Relaxed structures from a DFT study of these cases:
- (dimethylamino)trimethylsilane adsorbed on amorphous InGaZnO4 with 6.9 OH per nm²
- the reaction O-H* + SiMe3(NMe2) → O-SiMe3* + HNMe2 (SiMe3(NMe2) = (dimethylamino)trimethylsilane) on amorphous InGaZnO4 with 6.9 OH per nm²
- the reaction SiMe3(NMe2) → SiMe3* + NMe2* (SiMe3(NMe2) = (dimethylamino)trimethylsilane) on amorphous InGaZnO4 with 6.9 OH per nm²

They can include metastable forms and reference structures, such as a clean host or a free molecule. Learned potentials proposed many of the starting structures, and made any amorphous part.

A slab (C5Ga12H29In12NO55SiZn12), relaxed in r2SCAN+rVV10 with the first 49 atoms held:
127
Lattice="10.829 0 0 0.3179 10.7511 0 0 0 32.5" pbc="T T F"
H 6.159 1.301 6.038
H 9.985 6.903 6
O 6.706 1.677 6.732
H 1.832 8.44 6.737
O 10.09 6.826 6.95
O 8.868 9.608 7.05
H 6.772 5.285 7.134
O 2.513 8.651 7.381
H 3.297 10.146 7.561
Zn 3.717 7.121 7.902
Zn 6.086 3.032 8.03
O 6.423 4.947 7.963
O 2.601 5.678 8.016
In 7.698 0.346 8.124
Zn 0.766 6.134 8.088
Ga 9.493 8.29 8.071
O 3.888 10.652 8.162
O 5.386 7.717 8.442
O 4.489 2.702 9.114
O 0.259 7.92 9.051
O 1.716 3.176 9.243
Zn 1.709 9.127 9.236
Ga 4.83 9.322 9.173
O 7.258 2.042 9.269
In 2.622 1.39 9.402
H 9.552 5.044 9.396
O 10.501 5.272 9.447
O 6.345 10.305 9.376
O 8.415 7.617 9.45
In 3.377 4.463 9.578
In 6.727 6.307 9.645
O 9.246 10.39 9.787
O 0.994 0.127 9.881
O 3.435 8.628 10.243
In 5.629 1.426 10.6
O 8.09 4.944 10.619
O 4.987 5.459 10.582
Ga 10.218 0.599 10.681
O 9.913 2.411 10.734
Zn 8.079 2.971 10.749
In 10.23 7.105 10.838
In 7.68 9.351 10.783
In 0.573 3.853 10.89
O 3.678 0.929 11.12
O 2.184 5.177 11.183
Zn 4.381 7.154 11.381
O 6.286 7.765 11.385
O 6.467 2.804 11.964
Zn 2.419 8.978 11.968
O 0.563 8.555 11.774
O 6.593 0.083 11.995
O 1.511 2.361 12.243
O 10.422 5.548 12.212
Zn 5.693 4.582 12.278
Ga 8.701 4.99 12.426
O 8.765 8.297 12.445
O 9.963 0.341 12.532
Ga 2.905 1.224 12.862
O 3.295 7.344 12.894
Ga 7.108 7.54 13.056
Ga 10.29 9.318 13.053
O 8.913 3.322 13.195
O 7.196 5.719 13.205
In 2.299 5.425 13.275
O 3.073 10.146 13.286
In 6.57 1.305 13.614
In 10.707 2.122 13.585
O 4.259 4.641 13.616
O 4.436 1.684 13.901
Zn 4.135 8.6 14.143
O 6.05 8.471 14.199
O 0.919 4.064 14.57
O 1.542 1.267 14.666
Ga 4.726 3.299 14.74
O 10.992 9.25 14.691
O 1.494 6.514 14.902
Zn 1.855 10.138 14.943
O 6.587 3.051 14.976
Ga 8.387 3.515 14.985
O 7.332 0.167 15.206
H 1.905 7.314 15.284
O 9.59 2.205 15.518
O 9.103 5.118 15.493
Ga 6.877 9.31 15.636
O 2.978 8.733 15.729
Ga 0.213 5.452 15.766
O 8.241 8.162 15.979
In 1.521 2.672 16.165
O 3.656 3.305 16.281
Zn 10.229 8.636 16.323
Zn 8.702 0.781 16.485
H 3.586 8.943 16.456
H 3.671 4.151 16.745
Ga 8.529 6.474 16.653
O 5.491 9.548 16.819
H 5.244 10.479 16.806
O 10.346 6.806 16.944
H 6.298 2.373 17.153
O 1.012 4.454 17.213
O 10.234 10.278 17.327
H 10.768 0.004 17.426
O 1.279 1.211 17.593
H 8.372 3.549 17.729
O 7.277 5.801 17.755
C 6.447 1.896 18.121
H 0.579 4.563 18.063
H 6.749 6.507 18.14
H 5.856 0.98 18.16
N 7.882 1.569 18.307
H 1.637 1.407 18.462
H 9.705 2.631 18.466
C 8.633 2.831 18.508
H 8.654 8.98 18.737
H 6.948 9.47 18.731
H 6.093 2.575 18.904
C 7.878 9.491 19.307
H 8.379 3.307 19.463
H 10.565 0.338 19.592
Si 8.089 0.469 19.736
H 7.707 8.934 20.232
C 9.837 0.565 20.369
H 10.061 1.545 20.797
H 5.907 0.952 20.873
C 6.963 1.117 21.09
H 10.273 10.578 21.167
H 7.104 2.183 21.284
H 7.192 0.588 22.018

A slab (C5Ga12H29In12NO55SiZn12), relaxed in r2SCAN+rVV10 with the first 49 atoms held:
127
Lattice="10.829 0 0 0.3179 10.7511 0 0 0 32.5" pbc="T T F"
H 6.159 1.301 6.038
H 9.985 6.903 6
O 6.706 1.677 6.732
H 1.832 8.44 6.737
O 10.09 6.826 6.95
O 8.868 9.608 7.05
H 6.772 5.285 7.134
O 2.513 8.651 7.381
H 3.297 10.146 7.561
Zn 3.717 7.121 7.902
Zn 6.086 3.032 8.03
O 6.423 4.947 7.963
O 2.601 5.678 8.016
In 7.698 0.346 8.124
Zn 0.766 6.134 8.088
Ga 9.493 8.29 8.071
O 3.888 10.652 8.162
O 5.386 7.717 8.442
O 4.489 2.702 9.114
O 0.259 7.92 9.051
O 1.716 3.176 9.243
Zn 1.709 9.127 9.236
Ga 4.83 9.322 9.173
O 7.258 2.042 9.269
In 2.622 1.39 9.402
H 9.552 5.044 9.396
O 10.501 5.272 9.447
O 6.345 10.305 9.376
O 8.415 7.617 9.45
In 3.377 4.463 9.578
In 6.727 6.307 9.645
O 9.246 10.39 9.787
O 0.994 0.127 9.881
O 3.435 8.628 10.243
In 5.629 1.426 10.6
O 8.09 4.944 10.619
O 4.987 5.459 10.582
Ga 10.218 0.599 10.681
O 9.913 2.411 10.734
Zn 8.079 2.971 10.749
In 10.23 7.105 10.838
In 7.68 9.351 10.783
In 0.573 3.853 10.89
O 3.678 0.929 11.12
O 2.184 5.177 11.183
Zn 4.381 7.154 11.381
O 6.286 7.765 11.385
O 6.467 2.804 11.964
Zn 2.419 8.978 11.968
O 0.556 8.511 11.887
O 6.583 0.074 11.975
O 1.536 2.353 12.108
O 10.395 5.544 12.21
Zn 5.669 4.564 12.298
Ga 8.675 4.985 12.434
O 9.953 0.345 12.523
O 8.752 8.313 12.488
Ga 2.892 1.186 12.865
O 3.316 7.32 12.906
Ga 7.085 7.534 13.064
Ga 10.27 9.344 13.093
O 8.895 3.312 13.202
O 7.176 5.713 13.213
In 2.34 5.413 13.271
O 3.068 10.1 13.32
In 10.741 2.19 13.438
In 6.538 1.268 13.603
O 4.268 4.582 13.662
O 4.449 1.649 13.88
O 6.03 8.418 14.248
Zn 4.112 8.61 14.164
O 1.594 1.307 14.433
O 0.969 4.053 14.485
Ga 4.708 3.231 14.804
O 1.414 6.546 14.84
O 10.769 9.6 14.849
O 7.437 0.001 15.034
O 6.595 2.948 15.041
Ga 8.395 3.399 15.009
Zn 1.881 10.28 15.188
H 1.894 7.268 15.296
O 9.713 2.134 15.439
O 9.111 5.007 15.517
Zn 9.213 0.327 15.719
Ga 0.227 5.345 15.696
O 2.915 8.7 15.741
Ga 6.923 9.23 15.658
In 1.522 2.544 16.071
O 8.234 8.012 16.057
H 4.019 6.086 16.155
O 3.578 3.128 16.266
Zn 10.252 8.487 16.354
H 3.458 8.869 16.522
H 5.639 5.528 16.612
Ga 8.605 6.34 16.724
H 5.189 7.223 16.828
C 4.821 6.196 16.891
O 10.439 6.7 16.918
O 5.634 9.54 16.912
O 1.448 0.664 17.018
H 5.485 10.484 17.028
H 3.761 3.592 17.16
O 0.804 4.192 17.169
O 10.038 10.166 17.396
H 0.644 0.418 17.501
H 0.135 4.113 17.856
O 7.721 5.575 18.079
H 1.754 6.336 18.122
H 9.376 10.113 18.089
H 6.1 3.829 18.27
H 5.197 2.321 18.536
Si 4.169 5.842 18.601
H 7.184 6.212 18.557
N 4.041 4.073 18.698
H 2.639 7.725 18.745
C 2.509 6.642 18.846
C 5.313 3.36 18.864
H 2.847 2.433 19.252
H 2.068 4.015 19.418
C 3.006 3.478 19.542
H 5.638 7.494 19.736
H 2.111 6.463 19.848
H 5.639 3.352 19.912
C 5.287 6.483 19.969
H 6.153 5.851 20.173
H 3.285 3.491 20.604
H 4.719 6.554 20.901

A slab (C5Ga12H29In12NO55SiZn12), relaxed in r2SCAN+rVV10 with the first 49 atoms held:
127
Lattice="10.829 0 0 0.3179 10.7511 0 0 0 32.5" pbc="T T F"
H 6.159 1.301 6.038
H 9.985 6.903 6
O 6.706 1.677 6.732
H 1.832 8.44 6.737
O 10.09 6.826 6.95
O 8.868 9.608 7.05
H 6.772 5.285 7.134
O 2.513 8.651 7.381
H 3.297 10.146 7.561
Zn 3.717 7.121 7.902
Zn 6.086 3.032 8.03
O 6.423 4.947 7.963
O 2.601 5.678 8.016
In 7.698 0.346 8.124
Zn 0.766 6.134 8.088
Ga 9.493 8.29 8.071
O 3.888 10.652 8.162
O 5.386 7.717 8.442
O 4.489 2.702 9.114
O 0.259 7.92 9.051
O 1.716 3.176 9.243
Zn 1.709 9.127 9.236
Ga 4.83 9.322 9.173
O 7.258 2.042 9.269
In 2.622 1.39 9.402
H 9.552 5.044 9.396
O 10.501 5.272 9.447
O 6.345 10.305 9.376
O 8.415 7.617 9.45
In 3.377 4.463 9.578
In 6.727 6.307 9.645
O 9.246 10.39 9.787
O 0.994 0.127 9.881
O 3.435 8.628 10.243
In 5.629 1.426 10.6
O 8.09 4.944 10.619
O 4.987 5.459 10.582
Ga 10.218 0.599 10.681
O 9.913 2.411 10.734
Zn 8.079 2.971 10.749
In 10.23 7.105 10.838
In 7.68 9.351 10.783
In 0.573 3.853 10.89
O 3.678 0.929 11.12
O 2.184 5.177 11.183
Zn 4.381 7.154 11.381
O 6.286 7.765 11.385
O 6.467 2.804 11.964
Zn 2.419 8.978 11.968
O 0.566 8.506 11.878
O 6.588 0.074 11.976
O 1.531 2.358 12.123
O 10.403 5.545 12.215
Zn 5.672 4.572 12.287
Ga 8.68 4.987 12.43
O 8.768 8.324 12.44
O 9.96 0.346 12.522
Ga 2.887 1.192 12.859
O 3.292 7.319 12.901
Ga 7.121 7.545 13.086
Ga 10.282 9.34 13.077
O 8.917 3.313 13.185
O 7.183 5.717 13.214
In 2.295 5.435 13.278
O 3.038 10.109 13.33
In 10.752 2.178 13.463
In 6.512 1.247 13.605
O 4.245 4.604 13.633
O 4.44 1.655 13.862
O 5.988 8.476 14.188
Zn 4.085 8.607 14.151
O 1.628 1.34 14.462
O 0.974 4.064 14.536
Ga 4.715 3.255 14.755
O 1.302 6.592 14.833
O 10.808 9.632 14.823
O 6.586 2.94 14.995
Ga 8.385 3.353 14.979
O 7.361 0.037 15.123
Zn 1.896 10.308 15.194
H 1.847 7.268 15.29
O 9.687 2.086 15.416
O 8.377 7.907 15.419
O 9.102 4.915 15.572
Ga 7.011 9.145 15.57
Zn 9.193 0.293 15.724
O 2.902 8.695 15.741
Ga 0.195 5.34 15.759
In 1.616 2.598 16.085
Zn 10.291 8.405 16.209
O 3.656 3.221 16.266
Ga 8.471 6.39 16.494
H 3.378 8.747 16.577
O 10.291 6.677 16.948
O 1.474 0.719 17.051
O 6.045 8.927 17.104
H 4.134 3.035 17.161
O 0.905 4.25 17.191
O 9.975 10.031 17.337
H 6.627 2.433 17.425
H 0.655 0.493 17.514
H 4.947 0.765 17.597
O 7.092 6.176 17.614
H 6.601 7.014 17.631
H 6.125 9.655 17.724
H 0.42 4.265 18.02
H 3.219 5.339 18.14
H 9.357 9.954 18.067
H 6.451 3.99 18.248
C 6.282 2.916 18.345
N 4.853 2.629 18.536
H 3.551 0.965 18.645
C 4.614 1.187 18.553
H 4.87 5.716 18.652
C 3.899 5.351 18.995
H 6.882 2.534 19.183
H 1.867 2.584 19.174
H 5.16 0.684 19.366
Si 4.049 3.656 19.74
H 3.512 6.062 19.73
C 2.378 2.897 20.088
H 1.741 3.625 20.597
H 2.454 2.018 20.733
H 6.022 4.2 21.148
C 5.059 3.712 21.312
H 5.251 2.711 21.708
H 4.533 4.276 22.086

A slab (C5Ga12H29In12NO55SiZn12), relaxed in r2SCAN+rVV10 with the first 49 atoms held:
127
Lattice="10.829 0 0 0.3179 10.7511 0 0 0 32.5" pbc="T T F"
H 6.159 1.301 6.038
H 9.985 6.903 6
O 6.706 1.677 6.732
H 1.832 8.44 6.737
O 10.09 6.826 6.95
O 8.868 9.608 7.05
H 6.772 5.285 7.134
O 2.513 8.651 7.381
H 3.297 10.146 7.561
Zn 3.717 7.121 7.902
Zn 6.086 3.032 8.03
O 6.423 4.947 7.963
O 2.601 5.678 8.016
In 7.698 0.346 8.124
Zn 0.766 6.134 8.088
Ga 9.493 8.29 8.071
O 3.888 10.652 8.162
O 5.386 7.717 8.442
O 4.489 2.702 9.114
O 0.259 7.92 9.051
O 1.716 3.176 9.243
Zn 1.709 9.127 9.236
Ga 4.83 9.322 9.173
O 7.258 2.042 9.269
In 2.622 1.39 9.402
H 9.552 5.044 9.396
O 10.501 5.272 9.447
O 6.345 10.305 9.376
O 8.415 7.617 9.45
In 3.377 4.463 9.578
In 6.727 6.307 9.645
O 9.246 10.39 9.787
O 0.994 0.127 9.881
O 3.435 8.628 10.243
In 5.629 1.426 10.6
O 8.09 4.944 10.619
O 4.987 5.459 10.582
Ga 10.218 0.599 10.681
O 9.913 2.411 10.734
Zn 8.079 2.971 10.749
In 10.23 7.105 10.838
In 7.68 9.351 10.783
In 0.573 3.853 10.89
O 3.678 0.929 11.12
O 2.184 5.177 11.183
Zn 4.381 7.154 11.381
O 6.286 7.765 11.385
O 6.467 2.804 11.964
Zn 2.419 8.978 11.968
O 0.558 8.53 11.853
O 6.552 0.069 11.977
Zn 5.696 4.596 12.248
O 10.437 5.542 12.197
O 1.521 2.337 12.314
Ga 8.709 4.997 12.434
O 8.761 8.326 12.417
O 10.018 0.37 12.542
Ga 2.922 1.222 12.798
O 3.24 7.357 12.885
Ga 10.253 9.355 13.043
O 8.959 3.298 13.117
Ga 7.125 7.556 13.129
O 7.18 5.717 13.183
In 2.165 5.493 13.274
O 2.902 10.208 13.336
O 4.196 4.686 13.528
In 6.446 1.214 13.624
In 10.79 2.183 13.702
O 4.35 1.69 13.91
O 5.897 8.518 14.115
Zn 4.015 8.585 14.174
Ga 4.714 3.36 14.633
O 1.034 4.086 14.56
O 0.99 6.717 14.683
O 10.7 9.618 14.815
O 6.519 2.961 14.915
Ga 8.282 3.4 14.852
Zn 1.767 10.226 14.985
O 1.405 1.349 15.091
O 7.533 10.745 15.131
H 1.64 7.216 15.212
O 9.054 4.963 15.334
O 8.209 7.845 15.28
O 9.409 2.047 15.408
Ga 6.866 9.11 15.587
O 2.84 8.754 15.735
Zn 9.029 0.249 15.775
Ga 0.209 5.294 15.889
Zn 10.183 8.313 16.116
In 1.804 2.958 16.333
O 3.895 3.526 16.278
Ga 8.378 6.326 16.339
H 3.707 4.46 16.488
H 3.366 8.865 16.536
H 3.391 0.468 16.695
H 10.133 3.038 16.685
O 1.964 5.242 16.866
O 10.134 6.632 16.957
O 10.783 3.641 17.102
O 5.908 8.996 17.117
O 6.884 6.191 17.346
O 9.713 9.866 17.296
H 1.032 0.207 17.431
H 6.006 8.084 17.434
C 3.566 0.836 17.709
H 4.468 1.446 17.683
H 1.766 5.496 17.773
H 9.005 9.735 17.934
H 6.9 5.476 17.986
N 2.405 1.647 18.162
C 1.231 0.761 18.351
H 4.051 10.728 18.365
H 0.344 1.353 18.574
H 3.762 4.672 18.767
H 4.978 3.4 18.853
H 1.4 0.032 19.15
H 0.66 3.827 19.387
C 4.111 3.825 19.36
Si 2.776 2.565 19.674
C 1.198 3.379 20.227
H 4.443 4.211 20.329
H 4.355 0.915 20.668
H 0.522 2.669 20.709
C 3.392 1.346 20.949
H 1.423 4.163 20.955
H 2.693 0.526 21.123
H 3.53 1.862 21.902

A slab (C5Ga12H29In12NO55SiZn12), relaxed in r2SCAN+rVV10 with the first 49 atoms held:
127
Lattice="10.829 0 0 0.3179 10.7511 0 0 0 32.5" pbc="T T F"
H 6.159 1.301 6.038
H 9.985 6.903 6
O 6.706 1.677 6.732
H 1.832 8.44 6.737
O 10.09 6.826 6.95
O 8.868 9.608 7.05
H 6.772 5.285 7.134
O 2.513 8.651 7.381
H 3.297 10.146 7.561
Zn 3.717 7.121 7.902
Zn 6.086 3.032 8.03
O 6.423 4.947 7.963
O 2.601 5.678 8.016
In 7.698 0.346 8.124
Zn 0.766 6.134 8.088
Ga 9.493 8.29 8.071
O 3.888 10.652 8.162
O 5.386 7.717 8.442
O 4.489 2.702 9.114
O 0.259 7.92 9.051
O 1.716 3.176 9.243
Zn 1.709 9.127 9.236
Ga 4.83 9.322 9.173
O 7.258 2.042 9.269
In 2.622 1.39 9.402
H 9.552 5.044 9.396
O 10.501 5.272 9.447
O 6.345 10.305 9.376
O 8.415 7.617 9.45
In 3.377 4.463 9.578
In 6.727 6.307 9.645
O 9.246 10.39 9.787
O 0.994 0.127 9.881
O 3.435 8.628 10.243
In 5.629 1.426 10.6
O 8.09 4.944 10.619
O 4.987 5.459 10.582
Ga 10.218 0.599 10.681
O 9.913 2.411 10.734
Zn 8.079 2.971 10.749
In 10.23 7.105 10.838
In 7.68 9.351 10.783
In 0.573 3.853 10.89
O 3.678 0.929 11.12
O 2.184 5.177 11.183
Zn 4.381 7.154 11.381
O 6.286 7.765 11.385
O 6.467 2.804 11.964
Zn 2.419 8.978 11.968
O 0.566 8.505 11.879
O 6.587 0.074 11.977
O 1.529 2.357 12.124
O 10.404 5.545 12.215
Zn 5.673 4.572 12.285
Ga 8.68 4.988 12.429
O 8.767 8.324 12.441
O 9.959 0.345 12.522
Ga 2.887 1.193 12.859
O 3.293 7.32 12.901
Ga 7.12 7.544 13.085
Ga 10.283 9.339 13.077
O 8.918 3.314 13.185
O 7.184 5.717 13.215
In 2.295 5.437 13.278
O 3.037 10.11 13.33
In 10.75 2.176 13.464
In 6.514 1.246 13.606
O 4.245 4.605 13.631
O 4.439 1.656 13.863
O 5.989 8.475 14.188
Zn 4.086 8.611 14.15
O 1.627 1.341 14.464
O 0.978 4.065 14.537
Ga 4.715 3.257 14.752
O 1.302 6.595 14.831
O 10.808 9.633 14.824
O 6.586 2.941 14.993
Ga 8.386 3.354 14.978
O 7.358 0.036 15.128
Zn 1.896 10.309 15.195
H 1.849 7.267 15.29
O 9.684 2.085 15.415
O 8.378 7.906 15.426
O 9.104 4.915 15.574
Ga 7.011 9.141 15.574
Zn 9.19 0.292 15.726
O 2.905 8.698 15.741
Ga 0.198 5.34 15.759
In 1.62 2.601 16.085
Zn 10.294 8.406 16.211
O 3.659 3.23 16.266
Ga 8.477 6.39 16.5
H 3.383 8.749 16.576
O 10.297 6.678 16.949
O 1.479 0.722 17.053
O 6.047 8.918 17.108
H 4.144 3.036 17.154
O 0.901 4.248 17.196
O 9.975 10.032 17.339
H 6.652 2.449 17.402
H 0.662 0.497 17.519
H 4.996 0.769 17.544
O 7.106 6.168 17.627
H 6.61 7.003 17.648
H 6.111 9.653 17.722
H 0.387 4.253 18.008
H 9.352 9.952 18.065
H 3.198 5.311 18.203
C 6.308 2.906 18.335
H 6.475 3.983 18.264
C 4.647 1.167 18.505
N 4.88 2.611 18.521
H 3.584 0.939 18.577
H 4.864 5.684 18.67
C 3.904 5.313 19.037
H 6.911 2.504 19.161
H 1.885 2.564 19.192
H 5.183 0.649 19.314
Si 4.08 3.607 19.752
H 3.538 6.013 19.792
C 2.421 2.826 20.107
H 2.516 1.914 20.7
H 1.799 3.525 20.672
H 6.06 4.162 21.145
C 5.111 3.646 21.311
H 5.332 2.641 21.679
H 4.584 4.179 22.107

A slab (C5Ga12H29In12NO55SiZn12), relaxed in r2SCAN+rVV10 with the first 49 atoms held:
127
Lattice="10.829 0 0 0.3179 10.7511 0 0 0 32.5" pbc="T T F"
H 6.159 1.301 6.038
H 9.985 6.903 6
O 6.706 1.677 6.732
H 1.832 8.44 6.737
O 10.09 6.826 6.95
O 8.868 9.608 7.05
H 6.772 5.285 7.134
O 2.513 8.651 7.381
H 3.297 10.146 7.561
Zn 3.717 7.121 7.902
Zn 6.086 3.032 8.03
O 6.423 4.947 7.963
O 2.601 5.678 8.016
In 7.698 0.346 8.124
Zn 0.766 6.134 8.088
Ga 9.493 8.29 8.071
O 3.888 10.652 8.162
O 5.386 7.717 8.442
O 4.489 2.702 9.114
O 0.259 7.92 9.051
O 1.716 3.176 9.243
Zn 1.709 9.127 9.236
Ga 4.83 9.322 9.173
O 7.258 2.042 9.269
In 2.622 1.39 9.402
H 9.552 5.044 9.396
O 10.501 5.272 9.447
O 6.345 10.305 9.376
O 8.415 7.617 9.45
In 3.377 4.463 9.578
In 6.727 6.307 9.645
O 9.246 10.39 9.787
O 0.994 0.127 9.881
O 3.435 8.628 10.243
In 5.629 1.426 10.6
O 8.09 4.944 10.619
O 4.987 5.459 10.582
Ga 10.218 0.599 10.681
O 9.913 2.411 10.734
Zn 8.079 2.971 10.749
In 10.23 7.105 10.838
In 7.68 9.351 10.783
In 0.573 3.853 10.89
O 3.678 0.929 11.12
O 2.184 5.177 11.183
Zn 4.381 7.154 11.381
O 6.286 7.765 11.385
O 6.467 2.804 11.964
Zn 2.419 8.978 11.968
O 0.567 8.502 11.883
O 6.588 0.078 11.971
O 1.537 2.356 12.113
O 10.401 5.537 12.213
Zn 5.677 4.578 12.287
Ga 8.68 4.977 12.436
O 8.772 8.32 12.432
O 9.96 0.343 12.52
Ga 2.891 1.192 12.862
O 3.293 7.317 12.901
Ga 7.126 7.546 13.085
Ga 10.279 9.337 13.08
O 8.903 3.292 13.187
O 7.184 5.716 13.213
In 2.3 5.431 13.279
O 3.043 10.109 13.326
In 10.752 2.174 13.441
In 6.53 1.256 13.599
O 4.26 4.612 13.651
O 4.444 1.653 13.879
Zn 4.094 8.609 14.147
O 5.996 8.493 14.167
O 1.632 1.341 14.453
O 0.96 4.067 14.518
Ga 4.727 3.247 14.753
O 10.811 9.628 14.823
O 1.342 6.58 14.856
O 6.594 2.935 15.023
Ga 8.397 3.345 14.99
O 7.413 0.036 15.073
Zn 1.898 10.298 15.187
H 1.876 7.269 15.306
O 9.73 2.099 15.431
O 8.373 7.924 15.404
O 9.11 4.931 15.518
Ga 7.013 9.171 15.554
Zn 9.215 0.302 15.738
O 2.919 8.69 15.737
Ga 0.199 5.346 15.751
In 1.498 2.567 16.09
Zn 10.283 8.408 16.212
O 3.614 3.184 16.263
Ga 8.458 6.392 16.452
H 3.409 8.771 16.563
H 3.738 3.906 16.89
O 10.273 6.673 16.931
O 1.428 0.677 17.011
O 6.022 8.991 17.067
O 0.913 4.254 17.202
O 9.975 10.026 17.347
H 6.279 1.74 17.419
H 0.659 0.42 17.538
O 7.043 6.115 17.509
H 6.555 6.949 17.589
H 6.008 9.791 17.601
H 8.597 3.837 17.877
H 0.298 4.188 17.942
H 9.358 9.938 18.078
H 7.21 0.465 18.198
C 6.523 1.296 18.387
H 9.546 2.424 18.385
H 5.133 4.759 18.508
C 8.877 3.218 18.733
H 5.607 0.889 18.826
H 4.624 3.072 18.793
C 4.988 3.98 19.275
H 9.424 3.854 19.438
Si 7.348 2.498 19.561
N 6.209 3.711 20.005
H 4.206 4.327 19.961
H 6.88 5.721 20.093
H 8.723 0.862 20.828
C 6.668 4.868 20.753
C 7.936 1.579 21.08
H 7.58 4.632 21.306
H 7.116 1.031 21.55
H 5.912 5.178 21.485
H 8.348 2.259 21.829

A slab (Ga12H14In12O55Zn12), relaxed in r2SCAN+rVV10 with the first 49 atoms held:
105
Lattice="10.829 0 0 0.3179 10.7511 0 0 0 32.5" pbc="T T F"
H 6.159 1.301 6.038
H 9.985 6.903 6
O 6.706 1.677 6.732
H 1.831 8.44 6.737
O 10.09 6.826 6.95
O 8.868 9.608 7.05
H 6.772 5.285 7.134
O 2.513 8.651 7.381
H 3.297 10.146 7.561
Zn 3.717 7.121 7.902
Zn 6.086 3.032 8.03
O 6.423 4.947 7.963
O 2.601 5.678 8.016
In 7.698 0.346 8.124
Zn 0.766 6.134 8.088
Ga 9.493 8.29 8.071
O 3.888 10.652 8.162
O 5.386 7.717 8.442
O 4.489 2.702 9.114
O 0.259 7.92 9.051
O 1.716 3.176 9.243
Zn 1.709 9.127 9.236
Ga 4.83 9.322 9.173
O 7.258 2.042 9.269
In 2.622 1.39 9.402
H 9.552 5.044 9.396
O 10.501 5.272 9.447
O 6.345 10.305 9.376
O 8.415 7.617 9.45
In 3.377 4.463 9.578
In 6.727 6.307 9.645
O 9.246 10.389 9.787
O 0.994 0.127 9.881
O 3.435 8.629 10.243
In 5.629 1.426 10.6
O 8.09 4.944 10.619
O 4.987 5.459 10.582
Ga 10.218 0.599 10.681
O 9.913 2.411 10.734
Zn 8.079 2.971 10.749
In 10.23 7.105 10.838
In 7.68 9.351 10.783
In 0.573 3.853 10.89
O 3.678 0.929 11.12
O 2.184 5.177 11.183
Zn 4.381 7.154 11.381
O 6.287 7.765 11.385
O 6.467 2.804 11.964
Zn 2.419 8.977 11.968
O 0.567 8.504 11.88
O 6.587 0.078 11.97
O 1.538 2.36 12.117
O 10.4 5.538 12.213
Zn 5.674 4.577 12.29
Ga 8.679 4.978 12.435
O 8.771 8.32 12.435
O 9.962 0.343 12.521
Ga 2.892 1.192 12.862
O 3.295 7.317 12.902
Ga 7.124 7.545 13.086
Ga 10.28 9.337 13.079
O 8.907 3.297 13.193
O 7.184 5.716 13.214
In 2.299 5.431 13.278
O 3.044 10.109 13.325
In 10.752 2.177 13.443
In 6.53 1.257 13.598
O 4.258 4.609 13.657
O 4.443 1.651 13.883
Zn 4.096 8.61 14.147
O 5.997 8.491 14.173
O 1.631 1.339 14.453
O 0.958 4.066 14.528
Ga 4.73 3.245 14.761
O 1.321 6.59 14.835
O 10.811 9.621 14.823
O 6.595 2.936 15.011
Ga 8.396 3.348 14.996
O 7.419 0.038 15.065
Zn 1.895 10.297 15.184
H 1.857 7.276 15.287
O 9.734 2.105 15.436
O 8.365 7.918 15.428
O 9.108 4.923 15.548
Ga 7.017 9.176 15.556
Zn 9.223 0.303 15.725
Ga 0.194 5.354 15.749
O 2.914 8.689 15.733
In 1.501 2.567 16.09
Zn 10.27 8.412 16.221
O 3.619 3.183 16.273
Ga 8.453 6.385 16.482
H 3.398 8.763 16.563
H 3.704 3.942 16.86
O 10.276 6.675 16.94
O 1.418 0.68 17.012
O 6.028 9.062 17.077
O 0.959 4.285 17.185
O 9.955 10.034 17.342
H 0.64 0.431 17.53
O 7.042 6.1 17.534
H 5.928 9.902 17.532
H 6.566 6.934 17.655
H 0.485 4.33 18.02
H 9.307 9.962 18.047
